Relaxed structures: amorphous Si91Mg9 oxynitride with 27% N

A learned potential made each cell by melting and quenching, and DFT then relaxed it at 0 K.

A cell of the glass, with its volume free (Mg3N16O45Si33), relaxed in r2SCAN+rVV10:
97
Lattice="10.8313 0 0 0 10.8313 0 0 0 10.8313" pbc="T T T"
N 0.49 1.23 0.387
Si 1.685 5.04 0.659
O 1.803 3.436 0.853
N 3.084 5.821 1.023
N 4.911 1.024 1.134
Si 5.88 2.337 1.142
O 8.39 5.068 1.089
O 0.208 5.434 1.212
O 10.574 8.674 1.255
N 2.508 9.434 1.554
N 9.222 0.452 1.919
Si 10.404 1.631 1.903
O 9.915 3.214 2.015
Si 9.726 4.831 1.985
Mg 4.26 10.287 2.175
O 6.829 2.86 2.317
Si 1.216 8.741 2.385
Si 9.617 9.778 2.385
Si 3.16 6.426 2.562
O 4.463 7.398 2.632
O 8.504 8.614 2.609
N 1.609 7.194 2.99
O 0.586 1.482 3.205
N 9.67 6.045 3.306
O 5.764 9.291 3.32
N 0.182 9.657 3.428
O 6.954 6.857 3.616
Si 8.519 7.331 3.635
O 3.512 5.386 3.766
Si 5.561 7.681 3.761
O 7.026 0.679 3.855
Si 6.999 2.309 3.85
O 3.048 2.819 3.894
Si 0.492 6.201 3.9
O 1.08 4.678 3.97
O 4.462 0.449 4.071
Si 0.329 0.31 4.308
Si 5.923 10.5 4.402
Si 2.588 4.29 4.534
Si 4.191 1.993 4.643
O 5.62 2.745 4.615
O 8.339 2.803 4.561
O 8.878 8.111 5.029
O 9.811 0.636 5.181
O 1.663 0.167 5.255
O 5.007 7.647 5.28
O 0.509 6.824 5.378
Si 8.904 1.894 5.839
O 6.087 9.885 5.857
O 2.788 4.281 6.094
O 3.741 1.691 6.184
Si 2.48 0.666 6.547
O 7.449 1.335 6.498
Si 8.571 8.166 6.616
Si 5.692 8.402 6.597
O 7.101 7.594 6.807
N 9.781 2.736 6.926
Si 0.299 6.756 6.942
O 8.726 9.64 7.341
O 1.578 1.722 7.364
O 9.642 7.229 7.354
O 3.077 10.351 7.457
Mg 3.322 3.351 7.647
O 0.482 5.288 7.558
O 1.373 7.812 7.591
Si 0.072 2.13 7.889
Si 6.71 1.57 7.954
N 5.008 8.64 8.046
O 6.582 3.199 8.068
Si 4.437 10.129 8.436
N 5.229 0.896 8.532
O 10.379 0.633 8.621
Si 8.888 10.553 8.649
O 4.446 4.655 8.809
O 7.81 0.847 8.959
Si 0.237 4.723 9.044
Si 1.356 8.25 9.128
N 0.596 3.076 9.214
Si 5.904 4.069 9.276
O 9.576 5.064 9.564
O 6.903 5.294 9.735
O 0.094 7.481 9.8
N 1.334 9.825 9.774
O 3.022 1.98 9.865
O 1.559 5.34 9.851
Mg 3.621 6.125 9.875
O 2.771 7.921 9.913
N 9.449 9.806 10.071
N 4.029 10.304 10.112
Si 4.523 1.19 10.214
Si 0.049 10.81 10.168
Si 8.326 5.653 10.409
Si 1.558 2.387 10.493
N 5.639 2.929 10.485
O 8.502 7.275 10.613
Si 9.78 8.245 10.643
Si 2.744 9.46 10.726

A cell of the glass, with its volume free (Mg4N18O47Si35), relaxed in r2SCAN+rVV10:
104
Lattice="10.9488 0 0 0 10.9488 0 0 0 10.9488" pbc="T T T"
Si 6.735 1.83 0.061
Si 6.545 4.644 0.095
Si 2.558 7.877 0.126
O 8.588 7.083 0.156
Si 8.826 8.697 0.272
N 8.407 1.959 0.419
Si 0.493 10.162 0.429
O 5.268 5.531 0.513
O 4.074 7.882 0.673
Si 9.038 3.509 0.888
N 1.585 4.294 0.854
N 10.444 8.907 0.926
N 1.51 6.999 1.143
Si 4.744 10.821 1.103
O 5.934 1.029 1.25
N 7.807 9.475 1.335
N 7.643 4.389 1.511
Si 4.852 6.728 1.5
O 0.741 0.338 1.563
O 3.373 0.48 1.734
Mg 8.046 0.436 1.921
Si 2.16 5.617 1.887
O 10.289 3.183 1.96
Si 0.254 7.817 1.963
Si 0.9 3.452 2.189
O 6.161 7.328 2.19
O 5.311 9.738 2.162
Si 6.714 8.872 2.434
Si 1.985 0.714 2.528
O 10.306 6.603 2.547
N 3.657 6.134 2.622
O 1.767 2.291 2.84
O 1.325 4.78 3.221
O 0.94 8.579 3.201
Si 7.57 4.476 3.26
O 8.169 0.606 3.731
O 8.394 3.225 3.878
O 8.275 5.812 3.892
O 1.787 10.888 3.905
O 6.135 4.455 4.003
Si 9.683 6.54 4.04
N 7.266 8.784 4.055
Si 3.674 7.024 4.18
N 3.418 8.733 4.291
Si 1.803 9.329 4.328
O 9.732 8.019 4.634
Si 8.3 1.829 4.709
O 2.315 6.413 4.857
Si 1.274 5.181 4.952
N 5.202 6.763 4.978
O 10.662 5.705 5.077
Si 6.333 8.022 5.283
Si 8.563 8.943 5.269
Si 5.591 5.129 5.399
O 9.641 1.647 5.633
O 4.21 4.326 5.637
O 7.041 1.893 5.789
O 1.188 9.09 5.84
Si 4.046 9.427 5.791
O 5.622 9.323 5.923
N 3.388 10.92 6.086
N 1.491 4.146 6.186
O 7.664 7.799 6.251
N 9.142 9.95 6.455
Si 3.059 4.002 6.74
O 6.514 5.164 6.732
Si 9.62 0.55 6.825
O 3.511 8.268 6.854
Si 4.096 1.069 6.992
Si 1.956 8.541 7.165
O 3.482 2.511 7.278
Mg 10.415 5.487 7.336
Si 6.93 1.664 7.391
O 8.923 4.331 7.469
O 1.311 7.063 7.548
N 5.536 0.717 7.785
O 0.007 0.888 7.758
O 8.403 1.063 7.91
Si 7.424 4.486 7.957
O 3.273 5.093 7.976
Mg 8.223 8.544 8.117
O 6.691 3.044 8.161
O 2.091 9.557 8.42
Si 2.163 6.084 8.574
O 9.441 6.72 8.647
O 6.436 9.182 8.7
O 0.931 5.185 9.148
Si 5.782 10.533 9.117
Si 0.692 1.231 9.172
O 2.264 0.885 9.387
N 7.366 5.167 9.612
O 2.753 7.049 9.694
Si 2.813 10.32 9.692
Mg 8.811 0.414 9.791
O 0.507 2.709 9.773
O 8.897 9.417 9.776
O 6.835 0.613 9.917
Si 8.883 5.95 9.959
O 10.823 0.191 10.183
N 4.446 10.495 10.272
Si 0.503 4.223 10.386
O 5.906 3.167 10.727
N 9.825 4.618 10.719
N 1.995 9.481 10.94

A cell of the glass, with its volume free (Mg3N16O45Si33), relaxed in r2SCAN+rVV10:
97
Lattice="10.5986 0 0 0 10.5986 0 0 0 10.5986" pbc="T T T"
Si 0.565 7.038 0.066
Si 3.136 10.401 0.076
N 2.269 7.009 0.158
O 9.533 10.344 0.596
O 2.092 3.025 0.707
Si 8.296 0.884 0.778
Si 5.826 10.211 0.816
O 4.351 0.285 1.025
O 4.4 5.479 1.014
N 9.142 2.421 1.054
Si 6.04 5.613 1.064
N 10.006 7.799 1.138
O 5.425 8.604 1.121
O 2.001 9.806 1.122
N 7.144 4.412 1.177
Si 3.022 6.216 1.516
N 7.06 0.289 1.638
Si 8.476 3.715 1.973
O 1.707 5.422 2.03
N 9.47 5.121 2.127
Si 2.182 2.69 2.282
O 6.23 6.683 2.448
Si 5.111 7.985 2.577
O 2.154 1.146 2.692
Si 1.709 10.235 2.695
Si 0.362 4.868 2.821
N 3.558 7.226 2.819
Si 10.207 8.35 2.75
N 0.809 3.23 3.039
O 3.54 3.256 3.014
O 0.125 9.88 2.96
Mg 8.009 6.061 3.316
O 0.903 7.52 3.264
O 8.146 3.265 3.572
O 5.197 9.242 3.605
O 8.912 7.913 3.682
Si 2.361 7.806 3.955
N 2.625 9.524 4.013
O 4.216 1.204 4.521
Si 4.186 10.176 4.544
Si 3.805 2.796 4.562
N 0.27 5.043 4.559
Si 0.797 3.38 4.726
Si 8.526 2.761 5.074
O 10.137 2.593 5.348
O 4.965 3.751 5.253
O 7.905 1.297 5.405
O 7.963 6.263 5.408
N 2.017 6.999 5.448
Si 8.552 7.988 5.355
O 6.944 8.435 5.397
N 2.33 3.153 5.475
Si 0.515 6.152 5.738
O 9.1 9.489 5.869
O 10.057 7.374 6.02
O 4.74 9.814 6.048
O 4.557 7.336 6.053
O 7.989 3.824 6.187
Si 5.67 8.502 6.373
Si 8.48 0.25 6.506
Si 3.167 6.782 6.643
Si 4.761 4.284 6.804
Si 7.674 5.306 6.771
O 3.423 5.229 6.93
Si 2.485 2.894 7.211
O 0.494 5.417 7.235
O 9.626 1.01 7.345
O 1.737 1.48 7.253
N 6.038 5.243 7.435
O 4.11 2.942 7.513
O 7.29 10.401 7.507
Mg 0.422 8.205 7.563
O 2.373 7.477 7.946
Si 0.49 0.762 8.014
N 6.202 8.103 7.968
O 0.905 9.877 7.972
O 8.402 5.9 8.071
Si 5.894 6.543 8.639
N 1.776 3.64 8.668
Si 0.372 4.613 8.656
Si 6.961 9.428 8.755
O 9.559 3.744 9.076
O 4.344 6.627 9.116
Si 3.137 7.637 9.423
O 0.084 8.147 9.516
O 8.242 8.78 9.539
N 0.336 1.549 9.567
O 3.451 9.186 9.643
O 8.191 1.331 9.717
O 2.855 1.111 9.758
O 6.007 10.175 9.782
Si 1.807 2.337 9.873
Si 9.475 2.314 9.931
O 0.091 5.646 9.93
Mg 8.375 5.263 9.978
O 6.573 6.273 10.15
Si 9.537 8.925 10.487

A cell of the glass, with its volume free (Mg3N18O46Si35), relaxed in r2SCAN+rVV10:
102
Lattice="10.8868 0 0 0 10.8868 0 0 0 10.8868" pbc="T T T"
O 1.99 8.758 0.152
Mg 6.615 1.88 0.345
Si 9.657 7.371 0.294
O 2.331 0.486 0.516
Si 3.418 1.671 0.495
N 9.868 0.493 0.67
N 9.93 5.73 0.738
O 9.217 3.226 0.773
N 6.104 9.399 0.752
N 4.875 1.162 1.151
O 2.955 3.123 1.152
O 9.938 8.673 1.169
Si 2.267 9.913 1.237
Si 9.326 1.842 1.649
Si 8.855 4.641 1.593
Si 5.073 10.477 1.705
Si 10.298 10.094 1.797
N 7.221 4.984 1.902
N 7.72 1.637 2.125
N 3.672 9.532 2.064
Si 6.633 8.727 2.238
O 0.977 10.029 2.198
O 1.346 4.574 2.625
O 7.851 7.663 2.561
Si 2.693 3.605 2.695
N 5.477 7.505 2.709
O 10.488 1.886 2.792
Si 6.789 6.346 2.794
N 6.246 10.268 3.035
O 9.547 4.372 3.057
Si 3.952 8.175 3.137
Si 6.879 0.915 3.347
O 2.247 2.131 3.304
O 2.851 6.984 3.326
O 9.631 10.201 3.304
Mg 6.03 3.749 3.469
N 3.94 4.393 3.498
Si 0.102 4.686 3.694
Si 0.761 1.911 3.925
O 10.823 6.241 4.162
O 6.644 5.58 4.316
Si 3.289 5.739 4.32
O 3.937 8.971 4.545
N 6.354 1.901 4.573
O 0.783 0.464 4.663
Si 10.494 10.228 4.723
N 0.504 3.383 4.824
O 8.682 7.525 5.159
O 0.077 8.724 5.171
O 4.396 6.43 5.32
Si 10.283 7.231 5.305
O 2.095 5.375 5.429
O 6.433 9.078 5.459
Si 5.844 5.894 5.711
Si 4.852 9.44 5.748
O 9.519 0.011 5.828
O 4.759 0.144 5.924
Si 1.655 3.894 5.984
Si 5.898 1.28 6.112
Si 7.564 8.156 6.143
O 3.105 3.161 6.177
O 5.603 4.512 6.522
O 10.486 6.382 6.708
O 6.682 6.884 6.651
N 7.199 0.735 7.082
Si 4.323 3.606 7.146
O 8.511 4.443 7.066
O 4.333 8.715 7.082
Si 8.626 10.674 7.139
O 8.374 9.073 7.194
O 5.251 2.28 7.261
O 0.956 3.609 7.428
Si 9.41 5.587 7.651
Mg 6.988 4.097 8.193
O 8.628 6.765 8.407
O 2.075 8.626 8.446
N 3.889 4.455 8.523
Si 3.697 8.547 8.535
N 9.001 0.423 8.705
Si 7.42 1.118 8.735
Si 0.462 3.458 8.936
O 10.199 4.764 8.992
O 6.586 8.453 9.054
O 4.034 7.12 9.17
O 0.103 1.974 9.441
O 7.219 2.564 9.416
Si 4.726 5.694 9.449
N 6.377 5.678 9.353
Si 7.344 7.028 9.379
O 4.351 9.685 9.52
O 0.233 10.044 9.581
Si 1.068 8.653 9.713
O 6.512 0.225 9.768
Si 10.264 0.511 9.847
O 3.409 2.353 9.891
N 0.093 7.261 9.989
Si 5.918 9.589 9.987
Si 3.105 3.98 10.064
N 1.401 4.373 10.063
Si 0.179 5.573 10.327
O 8.114 7.473 10.748
O 4.026 5.101 10.84

A cell of the glass, with its volume free (Mg4N16O44Si32), relaxed in r2SCAN+rVV10:
96
Lattice="10.564 0 0 0 10.564 0 0 0 10.564" pbc="T T T"
Si 4.608 7.31 0.068
Si 2.421 9.492 0.171
O 10.561 2.545 0.351
Si 3.153 3.429 0.475
Si 0.178 4.09 0.528
O 1.888 4.541 0.527
Si 10.121 8.807 0.514
Si 6.008 2.94 0.639
O 4.641 3.796 1.008
O 6.763 9.65 0.995
O 7.386 3.619 1.137
O 0.277 7.396 1.121
O 2.648 2.156 1.341
O 5.778 1.456 1.352
Mg 10.017 1.263 1.612
O 5.013 7.077 1.622
O 9.818 9.864 1.698
O 2.275 9.962 1.728
N 9.935 4.886 1.836
Si 6.128 0.028 2.157
Si 8.458 4.05 2.305
Si 10.366 6.446 2.491
N 4.764 9.575 2.835
Si 2.273 2.187 2.877
N 9.024 2.58 2.957
Si 5.086 7.856 3.04
O 0.722 1.72 3.079
Si 3.111 10.069 3.137
O 7.599 5.079 3.209
N 7.389 0.15 3.259
Mg 8.808 9.239 3.312
O 2.439 3.701 3.394
N 1.319 6.2 3.397
N 9.172 7.244 3.365
O 6.534 7.551 3.701
N 3.123 1.094 3.82
Si 7.92 1.605 3.835
O 3.876 7.191 3.949
Si 7.781 6.485 3.98
O 6.759 2.682 4.132
N 2.053 9.112 4.139
Si 2.287 7.397 4.169
Si 1.538 4.721 4.279
Si 10.342 2.346 4.359
O 0.142 3.964 4.611
N 9.052 1.47 5.123
O 4.888 3.898 5.143
O 10.16 9.551 5.327
Si 2.602 1.306 5.45
Si 5.934 2.701 5.477
O 5.442 1.157 5.641
N 0.954 1.656 5.638
O 2.484 4.984 5.617
O 7.67 6.113 5.559
Si 1.118 9.035 5.62
O 1.557 7.416 5.7
Si 9.286 0.18 6.177
Si 3.698 4.06 6.237
O 3.232 10.519 6.17
O 3.188 2.53 6.328
O 7.865 10.027 6.318
Si 4.741 0.226 6.749
O 6.707 2.966 6.897
O 5.509 9.404 6.973
Si 7.807 6.182 7.176
Si 0.603 1.945 7.328
O 1.254 9.161 7.306
O 4.22 7.074 7.419
Si 7.048 9.232 7.443
O 9.323 5.656 7.475
Mg 2.366 7.348 7.505
O 7.659 7.758 7.543
N 10 0.617 7.66
O 0.329 3.51 7.67
N 4.414 4.343 7.723
O 4.575 1.062 8.119
Si 6.036 3.774 8.14
N 6.612 5.423 8.124
Si 0.022 5.024 8.247
Si 4.906 5.911 8.226
N 1.724 1.105 8.326
O 1.298 6.029 8.38
Si 0.71 10.294 8.447
O 7.248 9.912 8.909
Si 3.246 1.295 9.019
O 3.278 2.802 9.576
O 6.154 2.973 9.559
O 10.199 4.932 9.822
O 4.449 5.897 9.826
O 5.961 7.91 9.909
N 0.756 9.503 9.995
O 3.339 0.085 10.081
Si 7.183 8.935 10.204
Mg 1.712 6.443 10.317
N 3.06 7.976 10.442
O 8.712 8.348 10.385

A cell of the glass, with its volume free (Mg3N16O45Si33), relaxed in r2SCAN+rVV10:
97
Lattice="10.4758 0 0 0 10.4758 0 0 0 10.4758" pbc="T T T"
O 3.499 9.123 0.027
N 2.14 3.073 0.24
O 9.741 3.64 0.193
Si 8.279 6.521 0.205
O 7.352 2.853 0.337
N 3.013 5.445 0.348
Si 4.693 5.847 0.34
Si 1.423 1.493 0.393
Si 5.773 3.022 0.551
Si 4.934 8.856 0.858
O 5.435 4.542 0.996
O 9.557 6.066 1.124
O 7.044 6.663 1.229
O 4.706 7.261 1.181
O 2.604 0.792 1.324
Mg 1.31 6.694 1.293
O 0.539 8.62 1.315
O 0.078 1.419 1.478
O 5.39 1.924 1.644
Si 2.449 4.188 1.554
Si 10.021 4.474 1.576
N 1.054 4.859 2.073
N 5.442 9.681 2.288
O 3.548 4.006 2.731
Si 5.33 0.88 2.833
Si 7.213 6.805 2.825
Si 2.458 0.93 2.923
N 9.341 3.467 2.876
O 8.197 8.092 2.943
Si 0.789 8.836 2.898
Si 10.416 2.115 2.993
O 1.578 2.259 3.238
O 1.539 7.41 3.242
O 7.803 5.445 3.392
O 1.614 10.115 3.388
O 3.904 1.031 3.61
O 5.899 7.241 3.637
O 3.646 8.489 3.741
Si 5.197 8.699 3.726
O 6.438 1.2 3.991
Si 8.78 4.453 4.211
O 10.211 8.852 4.19
Si 3.59 4.47 4.283
O 10.031 1.436 4.436
Si 8.644 8.519 4.427
O 3.404 6.052 4.49
Si 2.653 7.467 4.484
O 10.214 5.138 4.705
O 5.1 4.098 4.759
O 8.091 9.913 4.959
O 2.316 3.852 5.098
O 5.599 9.497 5.088
Si 6.711 0.206 5.258
O 8.27 7.274 5.391
N 7.827 4.05 5.673
Si 0.924 4.48 5.661
N 2.099 8.115 5.888
Si 0.024 1.627 6.036
Si 6.097 4.26 6.03
Mg 0.476 9.314 6.075
N 1.308 0.671 6.504
N 10.453 3.302 6.471
O 6.732 0.905 6.722
O 1.421 5.625 6.682
O 5.86 5.724 6.718
O 9.249 0.95 6.81
Si 8.966 4.046 7.033
Si 8.568 7.282 7.019
O 5.483 3.225 7.13
O 9.582 8.501 7.21
N 9.356 5.763 7.49
Si 2.563 8.006 7.456
Si 8.006 1.22 7.754
O 3.411 1.657 7.932
Si 5.642 6.76 7.939
N 4.218 7.717 7.923
N 7.084 7.74 7.863
Si 2.077 0.715 7.986
Si 0.564 6.123 7.985
O 2.987 9.695 8.056
Si 4.342 2.921 8.225
N 8.293 2.934 8.27
O 3.326 4.19 8.37
N 1.31 7.569 8.556
O 7.925 10.456 8.849
Si 4.229 9.034 9.022
O 0.888 4.978 9.117
Si 7.359 8.92 9.105
N 1.17 0.649 9.435
O 5.435 6.002 9.378
O 5.073 2.64 9.632
Si 2.305 4.389 9.615
O 7.96 5.243 9.736
Si 8.355 3.641 9.839
Mg 0.602 9.138 9.823
N 5.788 9.158 9.816
O 8.47 8.045 10.047
